Relaxed structures from a DFT study of Mn on Co's site at the prismatic ⟨a⟩ edge dislocation in Co (P63/mmc)

They can include metastable forms and reference structures, such as a clean host or a free molecule. Learned potentials proposed many of the starting structures, and made any amorphous part.

The defect in the dipole's cell (Co647Mn, net moment 1074 μB), relaxed in RPBE with the first 420 atoms held:
648
Lattice="34.2018 0 0 1.196 26.1624 0 0 0 8.156" pbc="T T T"
Co 23.13 1.136 0.001
Co 25.724 1.114 0.001
Co 20.522 1.218 0.001
Co 28.325 1.156 0.001
Co 30.947 1.248 0.001
Co 17.907 1.325 0.001
Co 15.282 1.448 0.001
Co 33.582 1.363 0.001
Co 12.645 1.569 0.001
Co 10.004 1.654 0.001
Co 21.863 3.33 0.001
Co 24.433 3.286 0.001
Co 27.003 3.29 0.001
Co 29.584 3.343 0.001
Co 19.279 3.416 0.001
Co 32.184 3.433 0.001
Co 0.604 3.548 0.001
Co 16.681 3.523 0.001
Co 14.055 3.643 0.001
Co 3.256 3.677 0.001
Co 5.948 3.788 0.001
Co 8.689 3.794 0.001
Co 11.393 3.764 0.001
Co 20.625 5.539 0.001
Co 23.17 5.476 0.001
Co 25.712 5.454 0
Co 28.258 5.478 0
Co 30.814 5.542 0
Co 18.069 5.632 0.001
Co 33.387 5.639 0
Co 15.489 5.74 0.001
Co 1.791 5.756 0
Co 4.462 5.893 0
Co 12.86 5.859 0.001
Co 7.307 5.96 0.001
Co 10.089 5.976 0.001
Co 24.451 7.643 0
Co 26.961 7.641 0
Co 21.945 7.691 0.001
Co 29.471 7.686 0
Co 19.448 7.778 0.001
Co 31.973 7.774 0
Co 16.964 7.889 0.001
Co 34.456 7.896 0.001
Co 14.511 8.026 0.001
Co 2.693 8.055 0.001
Co 12.108 8.194 0.001
Co 5.075 8.252 0.001
Co 7.418 8.374 0.002
Co 9.756 8.363 0.001
Co 25.699 9.824 0
Co 28.177 9.848 0
Co 20.755 9.941 0.001
Co 23.222 9.857 0
Co 30.647 9.928 0
Co 33.101 10.05 0.001
Co 18.301 10.056 0.001
Co 1.332 10.203 0.001
Co 15.864 10.191 0.001
Co 13.442 10.341 0.001
Co 24.464 12.03 0
Co 26.921 12.021 0
Co 22.016 12.106 0.001
Co 29.372 12.085 0
Co 19.579 12.227 0.001
Co 31.811 12.207 0.001
Co 17.148 12.363 0.001
Co 25.688 14.207 0
Co 28.122 14.243 0
Co 23.255 14.27 0
Co 20.83 14.395 0.001
Co 30.55 14.361 0
Co 18.404 14.535 0.001
Co 24.494 16.426 0
Co 26.886 16.402 0
Co 29.284 16.504 0
Co 22.092 16.554 0.001
Co 19.679 16.699 0.001
Co 17.246 16.829 0.001
Co 23.391 18.729 0.001
Co 25.705 18.685 0
Co 28.006 18.699 0
Co 30.348 18.81 0.001
Co 21.021 18.854 0.001
Co 18.587 18.973 0.001
Co 22.736 20.983 0.001
Co 25.505 20.987 0.001
Co 28.481 20.964 0.001
Co 31.164 21.04 0.001
Co 20.099 21.076 0.001
Co 17.513 21.182 0.001
Co 24.211 23.03 0.001
Co 26.966 22.966 0.001
Co 21.553 23.127 0.001
Co 29.68 23.074 0.001
Co 18.925 23.246 0.001
Co 32.335 23.191 0.001
Co 16.319 23.366 0.001
Co 25.616 25.117 0.001
Co 28.252 25.14 0.001
Co 22.968 25.197 0.001
Co 30.901 25.236 0.001
Co 20.338 25.301 0.001
Co 17.711 25.425 0.001
Co 33.546 25.354 0.001
Co 15.089 25.548 0.001
Co 21.805 0.52 2.04
Co 24.421 0.459 2.04
Co 27.035 0.479 2.04
Co 19.189 0.621 2.04
Co 29.657 0.562 2.04
Co 16.566 0.744 2.04
Co 32.291 0.679 2.04
Co 13.939 0.867 2.04
Co 11.309 0.97 2.04
Co 23.138 2.623 2.04
Co 25.718 2.604 2.04
Co 28.304 2.644 2.04
Co 20.552 2.698 2.04
Co 30.901 2.732 2.04
Co 17.96 2.802 2.04
Co 33.513 2.845 2.04
Co 15.352 2.922 2.04
Co 1.942 2.969 2.04
Co 12.724 3.042 2.04
Co 4.597 3.087 2.04
Co 10.064 3.137 2.04
Co 7.308 3.195 2.04
Co 21.884 4.802 2.04
Co 24.435 4.759 2.039
Co 26.988 4.764 2.04
Co 29.547 4.817 2.04
Co 19.329 4.884 2.04
Co 32.116 4.905 2.04
Co 0.498 5.011 2.04
Co 16.766 4.986 2.04
Co 3.113 5.12 2.04
Co 14.178 5.092 2.04
Co 5.794 5.2 2.04
Co 8.76 5.176 2.04
Co 11.54 5.184 2.04
Co 23.183 6.936 2.039
Co 25.704 6.915 2.039
Co 28.227 6.94 2.039
Co 20.671 6.998 2.04
Co 30.746 7.003 2.039
Co 18.172 7.089 2.04
Co 33.251 7.098 2.04
Co 1.523 7.213 2.04
Co 15.695 7.195 2.04
Co 3.937 7.349 2.04
Co 13.263 7.314 2.04
Co 10.896 7.438 2.04
Co 6.281 7.463 2.041
Co 8.582 7.479 2.041
Co 21.96 9.141 2.04
Co 24.448 9.093 2.039
Co 26.944 9.091 2.039
Co 29.437 9.137 2.039
Co 19.489 9.227 2.04
Co 31.914 9.225 2.04
Co 17.037 9.339 2.04
Co 34.367 9.346 2.04
Co 2.593 9.495 2.04
Co 14.605 9.47 2.04
Co 12.192 9.616 2.04
Co 23.212 11.297 2.04
Co 25.688 11.263 2.039
Co 28.169 11.288 2.039
Co 20.752 11.383 2.04
Co 30.635 11.369 2.039
Co 18.31 11.501 2.04
Co 33.081 11.494 2.04
Co 15.879 11.634 2.04
Co 26.918 13.445 2.039
Co 21.997 13.539 2.04
Co 24.45 13.456 2.039
Co 29.378 13.515 2.039
Co 31.818 13.644 2.04
Co 19.564 13.668 2.04
Co 17.136 13.806 2.04
Co 25.687 15.6 2.039
Co 28.112 15.644 2.039
Co 23.259 15.68 2.039
Co 20.842 15.829 2.04
Co 30.534 15.785 2.04
Co 18.42 15.979 2.04
Co 24.53 17.805 2.039
Co 26.868 17.79 2.039
Co 29.211 17.906 2.04
Co 22.177 17.977 2.04
Co 19.773 18.144 2.04
Co 24.181 20.189 2.04
Co 26.966 20.205 2.04
Co 21.416 20.31 2.04
Co 29.812 20.266 2.04
Co 18.789 20.428 2.04
Co 22.882 22.404 2.04
Co 25.585 22.369 2.04
Co 28.327 22.375 2.04
Co 20.222 22.526 2.04
Co 31.02 22.483 2.04
Co 17.597 22.646 2.04
Co 24.272 24.513 2.04
Co 26.94 24.482 2.04
Co 21.631 24.599 2.04
Co 29.596 24.552 2.04
Co 18.995 24.721 2.04
Co 32.25 24.669 2.04
Co 16.37 24.843 2.04
Co 23.13 1.136 4.079
Co 25.724 1.114 4.079
Co 20.522 1.218 4.079
Co 28.325 1.156 4.079
Co 30.947 1.248 4.079
Co 17.907 1.325 4.079
Co 15.282 1.448 4.079
Co 33.582 1.363 4.079
Co 12.645 1.569 4.079
Co 10.004 1.654 4.079
Co 21.863 3.33 4.079
Co 24.433 3.286 4.079
Co 27.003 3.29 4.079
Co 29.584 3.343 4.079
Co 19.279 3.416 4.079
Co 32.184 3.433 4.079
Co 0.604 3.548 4.078
Co 16.681 3.523 4.079
Co 14.055 3.643 4.079
Co 3.256 3.677 4.079
Co 5.948 3.788 4.079
Co 8.689 3.794 4.079
Co 11.393 3.764 4.079
Co 20.625 5.539 4.079
Co 23.17 5.476 4.079
Co 25.712 5.454 4.078
Co 28.258 5.478 4.078
Co 30.814 5.542 4.078
Co 18.069 5.632 4.079
Co 33.387 5.639 4.078
Co 15.489 5.74 4.079
Co 1.791 5.756 4.078
Co 4.462 5.893 4.078
Co 12.86 5.859 4.079
Co 7.307 5.96 4.079
Co 10.089 5.976 4.079
Co 24.451 7.643 4.078
Co 26.961 7.641 4.078
Co 21.945 7.691 4.079
Co 29.471 7.686 4.078
Co 19.448 7.778 4.079
Co 31.973 7.774 4.078
Co 16.964 7.889 4.079
Co 34.456 7.897 4.079
Co 14.511 8.026 4.079
Co 2.693 8.055 4.079
Co 12.108 8.194 4.079
Co 5.075 8.252 4.079
Co 7.418 8.374 4.08
Co 9.756 8.363 4.079
Co 25.699 9.824 4.078
Co 28.177 9.848 4.078
Co 20.755 9.941 4.079
Co 23.222 9.857 4.078
Co 30.647 9.928 4.078
Co 33.101 10.05 4.079
Co 18.301 10.056 4.079
Co 1.332 10.203 4.079
Co 15.864 10.191 4.079
Co 13.442 10.341 4.079
Co 24.464 12.03 4.078
Co 26.921 12.021 4.078
Co 22.016 12.106 4.079
Co 29.372 12.085 4.078
Co 19.579 12.227 4.079
Co 31.811 12.207 4.079
Co 17.148 12.363 4.079
Co 25.688 14.207 4.078
Co 28.122 14.243 4.078
Co 23.255 14.27 4.078
Co 20.83 14.395 4.079
Co 30.55 14.361 4.078
Co 18.404 14.535 4.079
Co 24.494 16.426 4.078
Co 26.886 16.402 4.078
Co 29.284 16.504 4.078
Co 22.092 16.554 4.079
Co 19.679 16.699 4.079
Co 17.246 16.829 4.079
Co 23.391 18.729 4.079
Co 25.705 18.685 4.078
Co 28.006 18.699 4.078
Co 30.348 18.81 4.079
Co 21.021 18.854 4.079
Co 18.587 18.973 4.079
Co 22.736 20.983 4.079
Co 25.505 20.987 4.079
Co 28.481 20.964 4.079
Co 31.164 21.04 4.079
Co 20.099 21.076 4.079
Co 17.513 21.182 4.079
Co 24.211 23.03 4.079
Co 26.966 22.966 4.079
Co 21.553 23.127 4.079
Co 29.68 23.074 4.079
Co 18.925 23.246 4.079
Co 32.335 23.191 4.079
Co 16.319 23.366 4.079
Co 25.616 25.117 4.079
Co 28.252 25.14 4.079
Co 22.968 25.197 4.079
Co 30.901 25.236 4.079
Co 20.338 25.301 4.079
Co 17.711 25.425 4.079
Co 33.546 25.354 4.079
Co 15.089 25.548 4.079
Co 21.805 0.52 6.118
Co 24.421 0.459 6.118
Co 27.035 0.479 6.118
Co 19.189 0.621 6.118
Co 29.657 0.562 6.118
Co 16.566 0.744 6.118
Co 32.291 0.679 6.118
Co 13.939 0.867 6.118
Co 11.309 0.97 6.118
Co 23.138 2.623 6.118
Co 25.718 2.604 6.118
Co 28.304 2.644 6.118
Co 20.552 2.698 6.118
Co 30.901 2.732 6.118
Co 17.96 2.802 6.118
Co 33.513 2.845 6.118
Co 15.352 2.922 6.118
Co 1.942 2.969 6.118
Co 12.724 3.042 6.118
Co 4.597 3.087 6.118
Co 10.064 3.137 6.118
Co 7.308 3.195 6.118
Co 21.884 4.802 6.118
Co 24.435 4.759 6.117
Co 26.988 4.764 6.118
Co 29.547 4.817 6.118
Co 19.329 4.884 6.118
Co 32.116 4.905 6.118
Co 0.498 5.011 6.118
Co 16.766 4.986 6.118
Co 3.113 5.12 6.118
Co 14.178 5.092 6.118
Co 5.794 5.2 6.118
Co 8.76 5.176 6.118
Co 11.54 5.184 6.118
Co 23.183 6.936 6.117
Co 25.704 6.915 6.117
Co 28.227 6.94 6.117
Co 20.671 6.998 6.118
Co 30.746 7.003 6.117
Co 18.172 7.089 6.118
Co 33.251 7.098 6.118
Co 1.523 7.213 6.118
Co 15.695 7.195 6.118
Co 3.937 7.349 6.118
Co 13.263 7.314 6.118
Co 10.896 7.438 6.118
Co 6.281 7.463 6.119
Co 8.582 7.479 6.119
Co 21.96 9.141 6.118
Co 24.448 9.093 6.117
Co 26.944 9.091 6.117
Co 29.437 9.137 6.117
Co 19.489 9.227 6.118
Co 31.914 9.225 6.118
Co 17.037 9.339 6.118
Co 34.367 9.346 6.118
Co 2.593 9.495 6.118
Co 14.605 9.47 6.118
Co 12.192 9.616 6.118
Co 23.212 11.297 6.118
Co 25.688 11.263 6.117
Co 28.169 11.288 6.117
Co 20.752 11.383 6.118
Co 30.635 11.369 6.117
Co 18.31 11.501 6.118
Co 33.081 11.494 6.118
Co 15.879 11.634 6.118
Co 26.918 13.445 6.117
Co 21.997 13.539 6.118
Co 24.45 13.456 6.117
Co 29.378 13.515 6.117
Co 31.818 13.644 6.118
Co 19.564 13.668 6.118
Co 17.136 13.806 6.118
Co 25.687 15.6 6.117
Co 28.112 15.644 6.117
Co 23.259 15.68 6.117
Co 20.842 15.829 6.118
Co 30.534 15.785 6.118
Co 18.42 15.979 6.118
Co 24.53 17.805 6.117
Co 26.868 17.79 6.117
Co 29.211 17.906 6.117
Co 22.177 17.977 6.118
Co 19.773 18.144 6.118
Co 24.181 20.189 6.118
Co 26.966 20.205 6.118
Co 21.416 20.31 6.118
Co 29.812 20.266 6.118
Co 18.789 20.428 6.118
Co 22.882 22.404 6.118
Co 25.585 22.369 6.118
Co 28.327 22.375 6.118
Co 20.222 22.526 6.118
Co 31.02 22.483 6.118
Co 17.597 22.646 6.118
Co 24.272 24.513 6.118
Co 26.94 24.482 6.118
Co 21.631 24.599 6.118
Co 29.596 24.552 6.118
Co 18.995 24.721 6.118
Co 32.25 24.669 6.118
Co 16.37 24.843 6.118
Co 2.027 1.49 0.001
Co 4.681 1.608 0.001
Co 7.336 1.68 0.001
Co 3.75 10.373 0.001
Co 6.171 10.515 0.002
Co 11.025 10.487 0.001
Co 8.598 10.563 0.002
Co 34.24 12.359 0.001
Co 2.466 12.515 0.001
Co 14.72 12.501 0.001
Co 4.905 12.643 0.001
Co 12.286 12.629 0.001
Co 7.365 12.713 0.004
Co 9.834 12.708 0.001
Co 32.974 14.515 0.001
Co 1.203 14.666 0.001
Co 15.973 14.668 0.001
Co 3.649 14.793 0.004
Co 13.53 14.786 0.001
Co 6.114 14.868 0.002
Co 8.593 14.895 0.002
Co 11.069 14.871 0.004
Co 31.691 16.664 0.001
Co 34.118 16.813 0.002
Co 2.37 16.936 0.004
Co 14.794 16.94 0.001
Co 12.321 17.026 0.003
Co 7.337 17.06 0.04
Co 32.759 18.947 0.001
Co 1.027 19.063 0.001
Co 16.111 19.079 0.001
Co 3.526 19.163 0.002
Co 6.038 19.23 0.042
Co 11.106 19.234 0.002
Co 13.613 19.17 0.001
Co 8.593 19.255 0.042
Co 33.778 21.15 0.001
Co 2.156 21.26 0.003
Co 4.722 21.348 0.003
Co 14.953 21.285 0.001
Co 9.854 21.41 0.003
Co 12.403 21.368 0.003
Co 34.963 23.317 0.001
Co 3.374 23.432 0.001
Co 5.975 23.515 0.004
Co 11.144 23.545 0.001
Co 13.729 23.472 0.001
Co 8.56 23.557 0.003
Co 1.985 25.482 0.001
Co 4.62 25.598 0.001
Co 12.474 25.648 0.001
Co 7.243 25.682 0.001
Co 9.856 25.705 0.001
Co 0.73 0.806 2.04
Co 3.377 0.924 2.04
Co 6.025 1.021 2.04
Co 8.661 1.047 2.04
Co 5.001 9.655 2.04
Co 9.791 9.74 2.04
Co 7.399 9.76 2.041
Co 1.309 11.643 2.04
Co 3.733 11.797 2.04
Co 13.454 11.773 2.04
Co 6.16 11.917 2.041
Co 11.029 11.896 2.04
Co 8.596 11.956 2.041
Co 34.245 13.8 2.04
Co 14.705 13.942 2.04
Co 2.472 13.952 2.041
Co 4.91 14.073 2.041
Co 7.362 14.141 2.041
Co 9.82 14.134 2.041
Co 12.268 14.062 2.04
Co 32.951 15.955 2.04
Co 1.182 16.108 2.041
Co 15.982 16.112 2.04
Co 3.636 16.234 2.041
Co 13.529 16.227 2.04
Co 6.099 16.308 2.041
Co 8.59 16.334 2.041
Co 11.06 16.31 2.04
Co 31.59 18.103 2.04
Co 17.319 18.279 2.04
Co 34.026 18.262 2.041
Co 2.304 18.386 2.041
Co 14.837 18.389 2.04
Co 4.8 18.474 2.041
Co 7.32 18.525 2.041
Co 9.841 18.52 2.041
Co 12.341 18.475 2.04
Co 32.485 20.404 2.04
Co 16.211 20.536 2.04
Co 35.09 20.522 2.04
Co 3.462 20.62 2.04
Co 13.658 20.628 2.04
Co 6.018 20.696 2.041
Co 8.572 20.721 2.04
Co 11.112 20.691 2.041
Co 33.672 22.612 2.04
Co 2.091 22.729 2.04
Co 4.691 22.823 2.04
Co 12.418 22.838 2.04
Co 15 22.752 2.04
Co 7.276 22.871 2.04
Co 9.849 22.883 2.041
Co 34.895 24.798 2.04
Co 3.328 24.915 2.04
Co 5.953 25.006 2.041
Co 11.149 25.032 2.04
Co 13.757 24.951 2.04
Co 8.555 25.05 2.04
Co 7.337 17.059 4.041
Co 6.038 19.23 4.04
Co 8.593 19.256 4.04
Co 2.027 1.49 4.079
Co 4.681 1.608 4.079
Co 7.336 1.68 4.079
Co 3.75 10.373 4.079
Co 6.171 10.515 4.08
Co 11.025 10.487 4.079
Co 8.598 10.563 4.08
Co 34.24 12.359 4.079
Co 2.466 12.515 4.079
Co 14.72 12.501 4.079
Co 4.904 12.643 4.08
Co 12.286 12.629 4.079
Co 7.365 12.713 4.078
Co 9.834 12.708 4.08
Co 32.974 14.515 4.079
Co 1.203 14.666 4.08
Co 15.973 14.668 4.079
Co 3.649 14.793 4.078
Co 13.53 14.785 4.08
Co 6.114 14.867 4.08
Co 8.593 14.895 4.08
Co 11.069 14.871 4.078
Co 31.691 16.664 4.079
Co 34.118 16.813 4.079
Co 2.37 16.936 4.078
Co 14.794 16.94 4.079
Co 4.851 17.029 4.093
Co 12.321 17.026 4.077
Co 9.827 17.077 4.093
Co 32.759 18.947 4.079
Co 1.027 19.063 4.08
Co 16.111 19.08 4.079
Co 3.527 19.163 4.079
Co 11.106 19.234 4.079
Co 13.613 19.17 4.08
Co 33.778 21.15 4.079
Co 2.156 21.259 4.078
Co 4.722 21.348 4.079
Co 14.953 21.285 4.079
Co 7.291 21.387 4.094
Co 9.855 21.41 4.079
Co 12.403 21.368 4.078
Co 34.963 23.317 4.079
Co 3.374 23.431 4.08
Co 5.975 23.514 4.078
Co 11.144 23.545 4.08
Co 13.729 23.472 4.079
Co 8.561 23.557 4.077
Co 1.985 25.482 4.079
Co 4.62 25.598 4.079
Co 12.474 25.648 4.079
Co 7.243 25.682 4.08
Co 9.856 25.705 4.079
Co 0.73 0.807 6.118
Co 3.376 0.925 6.118
Co 6.025 1.021 6.118
Co 8.662 1.048 6.118
Co 5 9.654 6.118
Co 9.791 9.74 6.118
Co 7.399 9.759 6.119
Co 1.309 11.643 6.118
Co 3.733 11.796 6.118
Co 13.454 11.773 6.118
Co 6.161 11.916 6.119
Co 11.029 11.895 6.118
Co 8.596 11.955 6.118
Co 34.245 13.8 6.118
Co 14.706 13.942 6.118
Co 2.472 13.952 6.118
Co 4.91 14.076 6.119
Co 7.362 14.13 6.119
Co 9.82 14.136 6.119
Co 12.268 14.061 6.118
Co 32.951 15.956 6.118
Co 1.18 16.109 6.119
Co 15.982 16.112 6.118
Co 3.629 16.231 6.119
Co 13.53 16.227 6.118
Co 6.099 16.289 6.119
Co 8.59 16.317 6.119
Co 11.067 16.306 6.118
Co 31.59 18.103 6.118
Co 17.319 18.279 6.118
Co 34.025 18.262 6.118
Co 2.304 18.387 6.119
Co 14.838 18.389 6.118
Co 4.783 18.48 6.118
Mn 7.319 18.536 6.118
Co 9.857 18.527 6.118
Co 12.339 18.476 6.118
Co 32.484 20.403 6.118
Co 16.212 20.536 6.118
Co 35.089 20.522 6.118
Co 3.453 20.625 6.118
Co 13.658 20.629 6.118
Co 6 20.71 6.118
Co 8.589 20.736 6.119
Co 11.121 20.695 6.118
Co 33.672 22.613 6.118
Co 2.089 22.73 6.118
Co 4.691 22.823 6.118
Co 12.42 22.838 6.118
Co 15.001 22.753 6.118
Co 7.276 22.881 6.118
Co 9.849 22.883 6.118
Co 34.895 24.799 6.118
Co 3.327 24.916 6.118
Co 5.951 25.007 6.118
Co 11.15 25.033 6.118
Co 13.757 24.951 6.118
Co 8.556 25.051 6.118
Co 4.852 17.029 8.145
Co 9.827 17.077 8.145
Co 7.291 21.387 8.144
